Relaxed structures from a DFT study of the aqueous cleavage of the Ge-N bond of Ge(OH)3-NHGe(OH)3 (a cluster model of the oxidised surface of a nitride of Ge) by F⁻; 3 further explicit waters

They can include metastable forms and fragments. Learned potentials proposed many of the starting structures.

The reactants' complex (1 F, 2 Ge, 13 H, 1 N and 9 O atoms, charge -1, singlet), relaxed in B3LYP-D4 in a continuum of water:
26
pbc="F F F"
O -3.959 1.058 0.94
Ge -2.367 0.445 0.419
O -2.122 -1.112 1.237
O -2.627 0.241 -1.327
N -1.046 1.635 0.858
Ge 0.762 1.392 0.93
O 1.509 2.782 1.766
O 1.22 -0.075 1.814
O 1.507 1.418 -0.689
F 0.99 -2.145 -1.843
O -0.216 0.085 -2.51
O 3.066 -0.705 -1.249
O 0.234 -2.269 0.568
H -3.991 1.232 1.894
H -1.283 -1.568 0.966
H -1.752 0.164 -1.803
H -1.289 2.588 0.574
H 1.054 2.998 2.597
H 0.898 -0.905 1.373
H 2.159 0.675 -0.826
H 0.318 0.698 -1.96
H 0.194 -0.801 -2.311
H 3.476 -1.091 -0.461
H 2.312 -1.32 -1.482
H 0.431 -3.147 0.925
H 0.524 -2.274 -0.401

The products' complex (1 F, 2 Ge, 13 H, 1 N and 9 O atoms, charge -1, singlet), relaxed in B3LYP-D4 in a continuum of water:
26
pbc="F F F"
O -0.247 -1.542 -1.964
Ge -1.862 -1.217 -1.293
O -2.172 -2.112 0.205
O -3.04 -1.964 -2.411
N -2.025 0.591 -1.015
Ge 1.771 1.195 -0.052
O 1.399 2.125 -1.561
O 2.498 1.944 1.423
O 1.586 -0.628 -0.143
F 3.548 0.945 -0.712
O -0.483 0.515 3.076
O 0.017 -1.883 1.778
O 0.092 1.46 0.652
H -0.169 -1.117 2.372
H -1.396 -2.047 0.829
H -3.169 -1.442 -3.219
H -1.926 1.127 -1.881
H 2.178 2.119 -2.14
H 3.464 1.939 1.337
H 2.436 -1.026 -0.39
H 0.213 0.799 3.687
H -0.244 0.928 2.197
H 0.454 -1.2 -1.352
H -2.921 0.841 -0.588
H 0.63 -1.501 1.109
H -0.635 1.15 0.054

An intermediate (1 F, 2 Ge, 13 H, 1 N and 9 O atoms, charge -1, singlet), relaxed in B3LYP-D4 in a continuum of water:
26
pbc="F F F"
O 1.062 -2.113 -1.615
Ge 1.102 -1.138 -0.124
O 1.667 -2.338 1.052
O 2.298 0.181 -0.26
N -0.511 -0.387 0.348
Ge -1.315 1.045 -0.535
O 0.331 1.893 -0.824
O -1.66 1.02 -2.33
O -1.933 2.448 0.431
F -3.01 0.201 -0.277
O 1.915 -1.192 3.517
O 0.157 -0.535 -3.661
O -0.064 0.601 2.979
H 0.73 -1.576 -2.381
H 1.768 -1.955 1.962
H 1.769 0.984 -0.511
H -1.206 -1.112 0.54
H 0.299 2.512 -1.567
H -2.546 0.653 -2.478
H -2.841 2.26 0.714
H 1.205 -0.507 3.417
H 1.614 -1.767 4.236
H -0.527 0.035 -3.226
H -0.321 -1.027 -4.346
H 0.253 1.512 2.89
H -0.237 0.301 2.048

An intermediate (1 F, 2 Ge, 13 H, 1 N and 9 O atoms, charge -1, singlet), relaxed in B3LYP-D4 in a continuum of water:
26
pbc="F F F"
O 2.568 1.47 -0.241
Ge 1.128 1.358 -1.277
O 1.433 2.714 -2.409
O 0.708 -0.158 -1.964
N -0.372 1.901 -0.18
Ge -1.567 0.511 0.755
O -2.856 1.772 0.735
O -0.336 0.456 2.083
O -1.476 -0.672 -0.584
F -2.677 -0.633 1.719
O -0.857 -3.224 0.159
O 2.192 -0.577 1.506
O 1.692 -2.271 -0.613
H 1.291 -0.261 1.743
H 0.829 2.697 -3.169
H 1.367 -1.501 -1.16
H -1.001 2.454 -0.774
H -3.651 1.43 1.175
H -0.673 -0.094 2.809
H -0.68 -0.504 -1.185
H -1.283 -3.837 -0.459
H -1.188 -2.327 -0.1
H 2.545 0.745 0.441
H -0.038 2.553 0.539
H 2.038 -1.263 0.809
H 0.867 -2.737 -0.356

An intermediate (1 F, 2 Ge, 13 H, 1 N and 9 O atoms, charge -1, singlet), relaxed in B3LYP-D4 in a continuum of water:
26
pbc="F F F"
O 2.552 1.407 -0.286
Ge 1.069 1.434 -1.239
O 1.429 2.684 -2.452
O 0.612 -0.107 -1.961
N -0.41 1.922 -0.156
Ge -1.634 0.378 0.691
O -2.894 1.68 0.757
O -0.398 0.349 2.032
O -1.472 -0.667 -0.688
F -2.738 -0.755 1.701
O -0.847 -3.164 -0.153
O 2.145 -0.584 1.468
O 1.755 -2.332 -0.651
H 1.228 -0.298 1.695
H 0.731 2.767 -3.123
H 1.494 -1.572 -1.217
H -1.05 2.491 -0.722
H -3.682 1.331 1.203
H -0.733 -0.212 2.749
H -0.294 -0.391 -1.482
H -1.038 -3.334 0.781
H -1.147 -2.212 -0.314
H 2.5 0.69 0.41
H -0.092 2.535 0.604
H 2.026 -1.291 0.788
H 0.887 -2.75 -0.435

A reactant or product on its own (2 Ge, 7 H, 1 N and 6 O atoms, singlet), relaxed in B3LYP-D4 in a continuum of water:
16
pbc="F F F"
O 1.859 0.917 -0.217
Ge 1.37 -0.513 0.744
O 1.981 -0.471 2.413
O 2.193 -1.984 0.176
N -0.439 -0.484 0.628
Ge -1.509 0.432 -0.521
O -0.51 1.445 -1.589
O -2.588 -0.574 -1.525
O -2.645 1.405 0.446
H 2.781 0.889 -0.519
H 1.577 0.241 2.935
H 1.927 -2.224 -0.727
H -0.925 -1.12 1.261
H 0.423 1.443 -1.276
H -2.097 -1.132 -2.151
H -3.398 1.728 -0.077
